Relaxed structures from a DFT study of the etch step (*O)3Si(OH) + HBr(g) → (*O)3SiBr + H2O(g) (HBr replacing OH) on α-cristobalite SiO2(101) with 4.9 single silanols per nm²

They can include metastable forms and reference structures, such as a clean host or a free molecule. Learned potentials proposed many of the starting structures, and made any amorphous part.

A slab (BrH17O64Si32), relaxed in r2SCAN+rVV10 with the first 40 atoms held:
114
Lattice="12.8567 0 0 -2.0524 12.6918 0 0 0 25" pbc="T T F"
H 7.08 2.814 6
H 3.353 5.987 6
H -0.375 9.16 6
H 8.755 12.333 6
H 1.73 0.184 6.474
H 10.859 3.357 6.474
H 7.132 6.53 6.474
H 3.405 9.703 6.474
O 5.86 1.102 7.332
O 2.133 4.275 7.332
O 11.262 7.448 7.332
O 7.535 10.621 7.332
Si 6.589 2.542 7.355
Si 2.862 5.715 7.355
Si -0.866 8.888 7.355
Si 8.264 12.061 7.355
Si 2.254 0.295 7.843
O 9.267 0.518 7.774
Si 11.383 3.467 7.843
O 5.539 3.691 7.774
Si 7.656 6.64 7.843
O 1.812 6.864 7.774
Si 3.929 9.813 7.843
O 10.941 10.037 7.774
O 0 2.816 7.898
O 9.129 5.989 7.898
O 5.402 9.162 7.898
O 1.675 12.335 7.898
Si 5.232 0.017 8.345
O 2.383 1.84 8.29
Si 1.505 3.19 8.345
O 11.512 5.013 8.29
Si 10.634 6.363 8.345
O 7.785 8.186 8.29
Si 6.907 9.536 8.345
O 4.058 11.358 8.29
O 7.806 2.577 8.414
O 4.078 5.75 8.414
O 0.351 8.923 8.414
O 9.481 12.096 8.414
Si 10.775 11.237 8.849
Si 9.108 1.72 8.852
O 10.408 2.677 8.863
Si 5.378 4.893 8.855
O 6.681 5.848 8.863
Si 1.649 8.065 8.853
O 2.952 9.02 8.865
O -0.774 12.187 8.866
O 5.236 0.63 9.841
O 1.531 3.831 9.822
O 10.669 7.008 9.82
O 6.934 10.18 9.822
O 10.532 10.654 10.334
O 8.937 1.151 10.354
O 5.194 4.335 10.361
O 1.453 7.495 10.353
O 0.135 2.119 11.236
O 9.226 5.318 11.211
O 5.484 8.497 11.216
Si 4.602 0.399 11.308
Si 0.879 3.557 11.267
Si 10.001 6.739 11.257
Si 6.274 9.91 11.263
O 1.751 11.681 11.306
O -0.167 4.741 11.609
O 8.969 7.931 11.598
O 5.251 11.109 11.619
O 3.608 1.617 11.668
Si 9.431 1.359 11.885
Si 5.68 4.539 11.895
Si 1.928 7.678 11.89
Si 11.048 10.821 11.857
O -0.343 10.165 12.002
O 10.902 0.75 12.129
O 7.154 3.929 12.124
O 3.41 7.083 12.11
O 9.533 2.921 12.277
O 5.794 6.103 12.288
O 2.025 9.234 12.315
O -1.656 12.377 12.262
O 5.791 0.405 12.408
Si 12.458 1.086 12.376
O 2.042 3.605 12.386
Si 8.701 4.3 12.366
O 11.16 6.752 12.385
Si 4.95 7.476 12.364
O 7.432 9.92 12.388
Si 1.169 10.604 12.366
Si -0.386 5.875 12.746
Si 5.073 12.254 12.746
O 8.381 0.568 12.825
Si 3.364 2.764 12.792
O 0.893 6.861 12.83
Si 8.744 9.047 12.751
O 10.02 10.04 12.834
O 4.64 3.756 12.851
O -0.158 1.764 13.837
O 8.923 5.016 13.816
O 5.134 8.207 13.812
O 1.31 11.338 13.805
H 0.749 1.726 14.175
O 2.981 2.129 14.231
H 9.819 4.954 14.175
O -0.746 5.172 14.17
H 6.026 8.177 14.185
O 8.4 8.318 14.164
H 4.817 10.579 14.223
O 4.892 11.542 14.211
H 8.708 7.412 14.28
H -0.345 4.317 14.361
H 1.122 10.873 14.621
H 3.61 1.56 14.701
H 3.847 12.344 15.339
Br 5.088 0.409 16.29

A slab (BrH17O64Si32), relaxed in r2SCAN+rVV10 with the first 40 atoms held:
114
Lattice="12.8567 0 0 -2.0524 12.6918 0 0 0 25" pbc="T T F"
H 7.08 2.814 6
H 3.353 5.987 6
H -0.375 9.16 6
H 8.755 12.333 6
H 1.73 0.184 6.474
H 10.859 3.357 6.474
H 7.132 6.53 6.474
H 3.405 9.703 6.474
O 5.86 1.102 7.332
O 2.133 4.275 7.332
O 11.262 7.448 7.332
O 7.535 10.621 7.332
Si 6.589 2.542 7.355
Si 2.862 5.715 7.355
Si -0.866 8.888 7.355
Si 8.264 12.061 7.355
Si 2.254 0.295 7.843
O 9.267 0.518 7.774
Si 11.383 3.467 7.843
O 5.539 3.691 7.774
Si 7.656 6.64 7.843
O 1.812 6.864 7.774
Si 3.929 9.813 7.843
O 10.941 10.037 7.774
O 0 2.816 7.898
O 9.129 5.989 7.898
O 5.402 9.162 7.898
O 1.675 12.335 7.898
Si 5.232 0.017 8.345
O 2.383 1.84 8.29
Si 1.505 3.19 8.345
O 11.512 5.013 8.29
Si 10.634 6.363 8.345
O 7.785 8.186 8.29
Si 6.907 9.536 8.345
O 4.058 11.358 8.29
O 7.806 2.577 8.414
O 4.078 5.75 8.414
O 0.351 8.923 8.414
O 9.481 12.096 8.414
Si 9.108 1.72 8.85
Si 10.772 11.235 8.848
O 10.408 2.677 8.864
Si 5.379 4.894 8.855
O 6.681 5.848 8.863
Si 1.65 8.066 8.856
O 2.953 9.021 8.863
O -0.774 12.184 8.866
O 1.534 3.828 9.824
O 10.667 7.01 9.82
O 6.95 10.185 9.817
O 5.234 0.608 9.854
O 10.498 10.651 10.325
O 8.933 1.147 10.351
O 5.203 4.339 10.363
O 1.466 7.503 10.36
O 0.144 2.118 11.243
O 9.239 5.316 11.217
O 5.492 8.5 11.199
Si 4.607 0.39 11.327
Si 0.887 3.556 11.273
Si 10.008 6.741 11.26
Si 6.286 9.909 11.251
O 1.763 11.676 11.379
O -0.156 4.74 11.619
O 8.97 7.926 11.609
O 5.262 11.112 11.595
O 3.631 1.623 11.682
Si 11.047 10.807 11.837
Si 9.446 1.355 11.874
Si 5.695 4.55 11.894
Si 1.938 7.692 11.9
O -0.348 10.137 11.912
O 10.913 0.738 12.106
O 7.167 3.933 12.126
O 3.424 7.099 12.121
O -1.642 12.363 12.237
O 9.543 2.914 12.269
O 5.809 6.115 12.286
O 2.034 9.246 12.328
O 5.8 0.393 12.433
Si 12.47 1.068 12.368
O 2.053 3.601 12.391
Si 8.716 4.296 12.369
O 11.171 6.757 12.383
Si 4.965 7.487 12.359
O 7.435 9.925 12.385
Si 1.124 10.583 12.401
Si -0.375 5.882 12.75
Si 5.096 12.249 12.724
O 8.399 0.561 12.822
Si 3.382 2.776 12.797
O 0.909 6.86 12.832
Si 8.748 9.052 12.754
O 10.026 10.037 12.831
O 4.654 3.773 12.854
O -0.163 1.728 13.838
O 8.943 4.994 13.824
O 5.179 8.238 13.797
O 0.961 11.161 13.893
H 0.725 1.646 14.21
O 3.024 2.148 14.247
H 9.845 4.944 14.172
O -0.746 5.186 14.175
H 6.072 8.172 14.167
O 8.379 8.34 14.169
H 4.94 10.525 14.187
O 4.922 11.494 14.182
H 8.747 7.465 14.338
H -0.312 4.355 14.395
H 1.67 11.495 14.455
H 3.679 1.618 14.722
H 3.964 12.133 15.237
Br 5.002 0.055 16.148

A slab (BrH15O63Si32), relaxed in r2SCAN+rVV10 with the first 40 atoms held:
111
Lattice="12.8567 0 0 -2.0524 12.6918 0 0 0 25" pbc="T T F"
H 7.08 2.814 6
H 3.353 5.987 6
H -0.375 9.16 6
H 8.755 12.333 6
H 1.73 0.184 6.474
H 10.859 3.357 6.474
H 7.132 6.53 6.474
H 3.405 9.703 6.474
O 5.86 1.102 7.332
O 2.133 4.275 7.332
O 11.262 7.448 7.332
O 7.535 10.621 7.332
Si 6.589 2.542 7.355
Si 2.862 5.715 7.355
Si -0.866 8.888 7.355
Si 8.264 12.061 7.355
Si 2.254 0.295 7.843
O 9.267 0.518 7.774
Si 11.383 3.467 7.843
O 5.539 3.691 7.774
Si 7.656 6.64 7.843
O 1.812 6.864 7.774
Si 3.929 9.813 7.843
O 10.941 10.037 7.774
O 0 2.816 7.898
O 9.129 5.989 7.898
O 5.402 9.162 7.898
O 1.675 12.335 7.898
Si 5.232 0.017 8.345
O 2.383 1.84 8.29
Si 1.505 3.19 8.345
O 11.512 5.013 8.29
Si 10.634 6.363 8.345
O 7.785 8.186 8.29
Si 6.907 9.536 8.345
O 4.058 11.358 8.29
O 7.806 2.577 8.414
O 4.078 5.75 8.414
O 0.351 8.923 8.414
O 9.481 12.096 8.414
Si 9.108 1.722 8.847
O 10.408 2.678 8.863
Si 5.377 4.89 8.853
O 6.678 5.848 8.863
Si 1.649 8.064 8.854
O 2.953 9.02 8.864
Si 10.778 11.237 8.852
O -0.773 12.191 8.864
O 5.259 0.643 9.833
O 1.536 3.837 9.82
O 10.665 7.015 9.818
O 6.895 10.163 9.835
O 8.938 1.15 10.348
O 5.194 4.291 10.341
O 10.562 10.67 10.348
O 1.445 7.495 10.352
O 0.118 2.148 11.231
O 9.183 5.369 11.213
Si 4.595 0.392 11.277
Si 0.877 3.579 11.264
Si 9.99 6.772 11.257
O 5.478 8.534 11.339
Si 6.276 9.937 11.307
O 1.781 11.658 11.266
O 3.574 1.593 11.617
O -0.159 4.768 11.604
O 8.986 7.986 11.597
O 5.279 11.168 11.665
Si 9.443 1.399 11.866
Si 5.68 4.506 11.873
Si 1.936 7.67 11.887
Si 11.074 10.859 11.873
O -0.311 10.227 12.046
O 10.898 0.763 12.126
O 7.156 3.899 12.113
O 3.404 7.04 12.086
O 9.568 2.966 12.221
O 5.795 6.074 12.224
O 2.06 9.231 12.296
O -1.643 12.421 12.264
O 5.762 0.432 12.407
Si 12.451 1.117 12.374
O 2.043 3.608 12.385
Si 8.693 4.319 12.352
O 11.15 6.764 12.384
Si 4.936 7.431 12.407
O 7.464 9.977 12.398
Si 1.219 10.605 12.371
Si 3.355 2.735 12.75
Si -0.392 5.895 12.747
O 8.371 0.658 12.828
O 4.638 3.715 12.828
O 0.885 6.883 12.834
Si 8.768 9.092 12.763
O 10.046 10.082 12.848
Si 5.074 12.337 12.758
O -0.181 1.806 13.833
O 8.908 5.001 13.816
O 1.351 11.293 13.842
O 5.048 7.991 13.918
H 0.72 1.76 14.183
O 2.995 2.029 14.173
H 9.808 4.955 14.168
O -0.753 5.178 14.163
O 8.434 8.365 14.175
H -0.373 4.31 14.333
H 8.729 7.456 14.294
H 5.922 8.21 14.261
H 2.147 11.08 14.344
H 3.393 1.172 14.358
Br 4.812 11.463 14.769

A slab (BrH15O63Si32), relaxed in r2SCAN+rVV10 with the first 40 atoms held:
111
Lattice="12.8567 0 0 -2.0524 12.6918 0 0 0 25" pbc="T T F"
H 7.08 2.814 6
H 3.353 5.987 6
H -0.375 9.16 6
H 8.755 12.333 6
H 1.73 0.184 6.474
H 10.859 3.357 6.474
H 7.132 6.53 6.474
H 3.405 9.703 6.474
O 5.86 1.102 7.332
O 2.133 4.275 7.332
O 11.262 7.448 7.332
O 7.535 10.621 7.332
Si 6.589 2.542 7.355
Si 2.862 5.715 7.355
Si -0.866 8.888 7.355
Si 8.264 12.061 7.355
Si 2.254 0.295 7.843
O 9.267 0.518 7.774
Si 11.383 3.467 7.843
O 5.539 3.691 7.774
Si 7.656 6.64 7.843
O 1.812 6.864 7.774
Si 3.929 9.813 7.843
O 10.941 10.037 7.774
O 0 2.816 7.898
O 9.129 5.989 7.898
O 5.402 9.162 7.898
O 1.675 12.335 7.898
Si 5.232 0.017 8.345
O 2.383 1.84 8.29
Si 1.505 3.19 8.345
O 11.512 5.013 8.29
Si 10.634 6.363 8.345
O 7.785 8.186 8.29
Si 6.907 9.536 8.345
O 4.058 11.358 8.29
O 7.806 2.577 8.414
O 4.078 5.75 8.414
O 0.351 8.923 8.414
O 9.481 12.096 8.414
Si 9.107 1.721 8.848
Si 10.779 11.238 8.849
O 10.408 2.676 8.863
Si 5.376 4.89 8.853
O 6.678 5.847 8.865
Si 1.648 8.066 8.853
O 2.954 9.019 8.865
O -0.772 12.191 8.864
O 5.27 0.642 9.833
O 1.545 3.841 9.817
O 10.644 7.005 9.824
O 6.916 10.152 9.839
O 8.936 1.138 10.346
O 5.174 4.297 10.342
O 10.569 10.67 10.343
O 1.435 7.511 10.355
O 0.125 2.144 11.211
Si 4.616 0.366 11.276
Si 0.889 3.571 11.26
O 9.205 5.36 11.27
Si 10.002 6.769 11.286
O 5.487 8.508 11.327
Si 6.309 9.9 11.308
O 1.829 11.619 11.251
O 3.577 1.545 11.63
O -0.142 4.758 11.612
O 9.002 7.981 11.647
O 5.294 11.123 11.664
Si 9.459 1.379 11.86
Si 5.679 4.473 11.872
Si 1.948 7.656 11.885
Si -1.756 10.867 11.859
O 3.419 7.021 12.039
O -0.287 10.22 12.015
O 10.917 0.742 12.103
O 7.156 3.854 12.059
O 9.571 2.941 12.224
O -1.603 12.429 12.243
O 5.791 6.033 12.269
O 2.082 9.211 12.333
O 5.788 0.403 12.405
Si 12.466 1.111 12.354
O 2.059 3.58 12.377
Si 8.68 4.286 12.369
O 11.189 6.766 12.381
Si 4.95 7.4 12.391
O 7.474 9.932 12.418
Si 1.238 10.589 12.362
Si 5.099 12.305 12.736
O 8.4 0.614 12.827
Si 3.359 2.697 12.754
O 4.65 3.666 12.827
Si -0.37 5.883 12.759
O 0.916 6.863 12.841
Si 8.816 9.105 12.809
O 10.074 10.116 12.845
O -0.182 1.806 13.812
O 1.348 11.31 13.822
O 8.782 4.905 13.86
O 5.184 7.924 13.908
H 4.964 8.832 14.139
H 0.715 1.766 14.173
O 2.995 1.993 14.177
H 9.66 5.094 14.213
O -0.713 5.168 14.176
H 3.335 1.104 14.327
H -0.424 4.257 14.3
O 8.697 8.464 14.283
H 2.122 11.093 14.353
H 7.97 7.859 14.455
Br 4.827 11.389 14.75

A slab (BrH15O63Si32), relaxed in r2SCAN+rVV10 with the first 40 atoms held:
111
Lattice="12.8567 0 0 -2.0524 12.6918 0 0 0 25" pbc="T T F"
H 7.08 2.814 6
H 3.353 5.987 6
H -0.375 9.16 6
H 8.755 12.333 6
H 1.73 0.184 6.474
H 10.859 3.357 6.474
H 7.132 6.53 6.474
H 3.405 9.703 6.474
O 5.86 1.102 7.332
O 2.133 4.275 7.332
O 11.262 7.448 7.332
O 7.535 10.621 7.332
Si 6.589 2.542 7.355
Si 2.862 5.715 7.355
Si -0.866 8.888 7.355
Si 8.264 12.061 7.355
Si 2.254 0.295 7.843
O 9.267 0.518 7.774
Si 11.383 3.467 7.843
O 5.539 3.691 7.774
Si 7.656 6.64 7.843
O 1.812 6.864 7.774
Si 3.929 9.813 7.843
O 10.941 10.037 7.774
O 0 2.816 7.898
O 9.129 5.989 7.898
O 5.402 9.162 7.898
O 1.675 12.335 7.898
Si 5.232 0.017 8.345
O 2.383 1.84 8.29
Si 1.505 3.19 8.345
O 11.512 5.013 8.29
Si 10.634 6.363 8.345
O 7.785 8.186 8.29
Si 6.907 9.536 8.345
O 4.058 11.358 8.29
O 7.806 2.577 8.414
O 4.078 5.75 8.414
O 0.351 8.923 8.414
O 9.481 12.096 8.414
Si 9.108 1.721 8.848
Si 10.777 11.238 8.847
O 10.408 2.677 8.863
Si 5.376 4.891 8.854
O 6.678 5.848 8.864
Si 1.648 8.065 8.853
O 2.953 9.02 8.865
O -0.772 12.188 8.865
O 5.267 0.629 9.839
O 1.549 3.842 9.817
O 10.649 7.008 9.823
O 6.919 10.156 9.836
O 8.944 1.137 10.346
O 5.181 4.304 10.346
O 10.547 10.665 10.335
O 1.436 7.509 10.355
O 0.157 2.125 11.21
Si 4.635 0.379 11.298
Si 0.9 3.563 11.262
O 9.214 5.356 11.259
Si 10.008 6.766 11.283
O 5.484 8.522 11.324
Si 6.312 9.911 11.307
O 1.825 11.643 11.306
O 3.608 1.57 11.643
O -0.145 4.737 11.615
O 9.005 7.974 11.648
O 5.306 11.137 11.666
Si 11.1 10.845 11.843
Si 9.474 1.379 11.857
Si 5.692 4.491 11.873
Si 1.946 7.65 11.885
O 3.423 7.027 12.038
O -0.292 10.176 11.959
O 10.935 0.743 12.094
O 7.165 3.865 12.064
O 9.584 2.942 12.216
O -1.591 12.404 12.238
Si 12.488 1.093 12.35
O 5.803 6.053 12.263
O 5.815 0.418 12.414
O 2.067 3.588 12.381
Si 8.694 4.286 12.365
O 11.195 6.757 12.379
Si 4.953 7.415 12.389
O 2.061 9.201 12.351
O 7.483 9.932 12.411
Si 1.216 10.578 12.361
O 8.422 0.619 12.83
Si 3.377 2.722 12.763
O 4.66 3.699 12.837
Si -0.369 5.868 12.757
O 0.922 6.843 12.84
Si 8.818 9.098 12.808
O 10.086 10.098 12.846
Si 5.12 12.309 12.755
O -0.156 1.782 13.811
O 1.317 11.32 13.81
O 8.806 4.906 13.855
O 5.181 7.942 13.906
H 4.968 8.855 14.129
H 0.747 1.753 14.159
O 3.01 2.028 14.19
H 9.687 5.085 14.206
O -0.714 5.161 14.178
H -0.416 4.255 14.31
O 8.691 8.458 14.282
H 3.44 1.191 14.395
H 7.947 7.874 14.454
H 1.288 10.774 14.598
Br 4.895 11.394 14.761

A slab (BrH15O63Si32), relaxed in r2SCAN+rVV10 with the first 40 atoms held:
111
Lattice="12.8567 0 0 -2.0524 12.6918 0 0 0 25" pbc="T T F"
H 7.08 2.814 6
H 3.353 5.987 6
H -0.375 9.16 6
H 8.755 12.333 6
H 1.73 0.184 6.474
H 10.859 3.357 6.474
H 7.132 6.53 6.474
H 3.405 9.703 6.474
O 5.86 1.102 7.332
O 2.133 4.275 7.332
O 11.262 7.448 7.332
O 7.535 10.621 7.332
Si 6.589 2.542 7.355
Si 2.862 5.715 7.355
Si -0.866 8.888 7.355
Si 8.264 12.061 7.355
Si 2.254 0.294 7.843
O 9.266 0.518 7.774
Si 11.383 3.467 7.843
O 5.539 3.691 7.774
Si 7.656 6.64 7.843
O 1.812 6.864 7.774
Si 3.929 9.813 7.843
O 10.942 10.037 7.774
O 0 2.816 7.898
O 9.129 5.989 7.898
O 5.402 9.162 7.898
O 1.675 12.335 7.898
Si 5.232 0.017 8.345
O 2.383 1.84 8.29
Si 1.505 3.19 8.345
O 11.512 5.013 8.29
Si 10.634 6.363 8.345
O 7.785 8.186 8.29
Si 6.907 9.536 8.345
O 4.058 11.358 8.29
O 7.806 2.577 8.414
O 4.078 5.75 8.414
O 0.351 8.923 8.414
O 9.48 12.096 8.414
Si 9.108 1.722 8.848
O 10.409 2.677 8.863
Si 5.378 4.891 8.853
O 6.678 5.849 8.863
Si 1.649 8.065 8.854
O 2.953 9.02 8.865
Si 10.778 11.237 8.852
O -0.774 12.191 8.865
O 5.257 0.643 9.833
O 1.534 3.838 9.82
O 10.665 7.017 9.817
O 6.896 10.166 9.834
O 8.939 1.149 10.348
O 5.197 4.292 10.342
O 10.562 10.667 10.347
O 1.447 7.494 10.351
O 0.116 2.154 11.237
O 9.184 5.373 11.215
Si 4.594 0.399 11.279
Si 0.876 3.584 11.265
Si 9.99 6.777 11.256
O 5.475 8.54 11.336
Si 6.275 9.943 11.305
O 1.775 11.668 11.273
O 3.577 1.605 11.619
O -0.157 4.776 11.606
O 8.985 7.99 11.596
O 5.279 11.174 11.664
Si 9.445 1.401 11.866
Si 5.684 4.512 11.873
Si 1.939 7.675 11.885
Si 11.075 10.859 11.872
O -0.312 10.225 12.047
O 10.899 0.764 12.13
O 7.159 3.904 12.119
O 3.406 7.045 12.089
O 9.57 2.968 12.215
O 5.798 6.08 12.219
O 2.064 9.237 12.287
O -1.642 12.421 12.256
O 5.763 0.438 12.407
Si 12.453 1.117 12.377
O 2.043 3.616 12.385
Si 8.697 4.321 12.353
O 11.15 6.772 12.383
Si 4.939 7.436 12.406
O 7.463 9.982 12.397
Si 1.217 10.607 12.373
Si -0.391 5.905 12.746
O 8.372 0.662 12.828
Si 3.356 2.747 12.751
O 4.64 3.725 12.829
O 0.887 6.891 12.834
Si 8.766 9.097 12.762
O 10.046 10.084 12.848
Si 5.074 12.342 12.757
O -0.177 1.796 13.839
O 8.92 4.998 13.818
O 1.347 11.283 13.849
O 5.058 7.996 13.916
H 0.727 1.754 14.182
O 2.991 2.049 14.177
H 9.823 4.956 14.162
O -0.76 5.195 14.164
O 8.426 8.371 14.173
H 8.74 7.47 14.305
H 5.936 8.206 14.256
H 2.149 11.08 14.343
H 3.427 1.221 14.399
H -0.347 4.348 14.365
Br 4.812 11.468 14.768

A slab (BrH15O63Si32), relaxed in r2SCAN+rVV10 with the first 40 atoms held:
111
Lattice="12.8567 0 0 -2.0524 12.6918 0 0 0 25" pbc="T T F"
H 7.08 2.814 6
H 3.353 5.987 6
H -0.375 9.16 6
H 8.755 12.333 6
H 1.73 0.184 6.474
H 10.859 3.357 6.474
H 7.132 6.53 6.474
H 3.405 9.703 6.474
O 5.86 1.102 7.332
O 2.133 4.275 7.332
O 11.262 7.448 7.332
O 7.535 10.621 7.332
Si 6.589 2.542 7.355
Si 2.862 5.715 7.355
Si -0.866 8.888 7.355
Si 8.264 12.061 7.355
Si 2.254 0.295 7.843
O 9.267 0.518 7.774
Si 11.383 3.467 7.843
O 5.539 3.691 7.774
Si 7.656 6.64 7.843
O 1.812 6.864 7.774
Si 3.929 9.813 7.843
O 10.941 10.037 7.774
O 0 2.816 7.898
O 9.129 5.989 7.898
O 5.402 9.162 7.898
O 1.675 12.335 7.898
Si 5.232 0.017 8.345
O 2.383 1.84 8.29
Si 1.505 3.19 8.345
O 11.512 5.013 8.29
Si 10.634 6.363 8.345
O 7.785 8.186 8.29
Si 6.907 9.536 8.345
O 4.058 11.358 8.29
O 7.806 2.577 8.414
O 4.078 5.75 8.414
O 0.351 8.923 8.414
O 9.481 12.096 8.414
Si 9.103 1.72 8.843
Si 5.377 4.89 8.848
O 10.409 2.671 8.865
O 6.678 5.849 8.864
Si 1.649 8.065 8.853
O 2.955 9.018 8.865
Si 10.779 11.239 8.851
O -0.772 12.192 8.865
O 5.272 0.66 9.823
O 1.558 3.814 9.831
O 10.654 7.003 9.826
O 6.909 10.159 9.836
O 8.887 1.13 10.329
O 5.188 4.28 10.329
O 1.452 7.502 10.355
O 10.577 10.683 10.352
Si 4.646 0.38 11.277
O 0.144 2.152 11.277
Si 0.944 3.561 11.297
O 9.265 5.334 11.282
Si 10.038 6.755 11.297
Si 6.334 9.916 11.322
O 1.878 11.622 11.251
O 5.547 8.505 11.354
O 3.595 1.543 11.649
O -0.076 4.761 11.64
O 9.028 7.955 11.672
O 5.312 11.118 11.701
Si 9.462 1.342 11.823
Si 5.725 4.462 11.846
Si 1.98 7.662 11.878
Si -1.73 10.857 11.864
O 10.915 0.658 11.96
O 7.2 3.834 12.019
O 3.45 7.011 12.034
O -0.25 10.234 11.993
O 9.616 2.899 12.2
O 5.839 6.026 12.223
Si 12.428 1.081 12.337
O 2.116 9.216 12.309
O -1.612 12.413 12.3
O 5.833 0.431 12.382
O 2.113 3.555 12.411
Si 8.725 4.244 12.356
O 11.234 6.762 12.385
Si 4.985 7.384 12.371
O 7.534 9.959 12.393
Si 1.274 10.594 12.354
O 8.44 0.596 12.838
Si 3.432 2.69 12.792
O 4.698 3.693 12.824
Si -0.321 5.891 12.774
Si 8.844 9.1 12.81
Si 5.115 12.31 12.767
O 0.96 6.88 12.857
O 10.133 10.071 12.857
O 12.539 1.812 13.791
O 1.346 11.299 13.822
O 8.807 4.831 13.862
O 5.196 8 13.864
H 9.675 5.064 14.212
O -0.656 5.187 14.199
H 3.092 1.071 14.278
O 3.282 2.014 14.253
H -0.305 4.302 14.34
O 8.673 8.482 14.292
H 2.192 11.251 14.284
H 7.827 8.071 14.489
H 12.437 1.271 14.577
H 4.802 7.535 14.605
Br 4.794 11.477 14.788
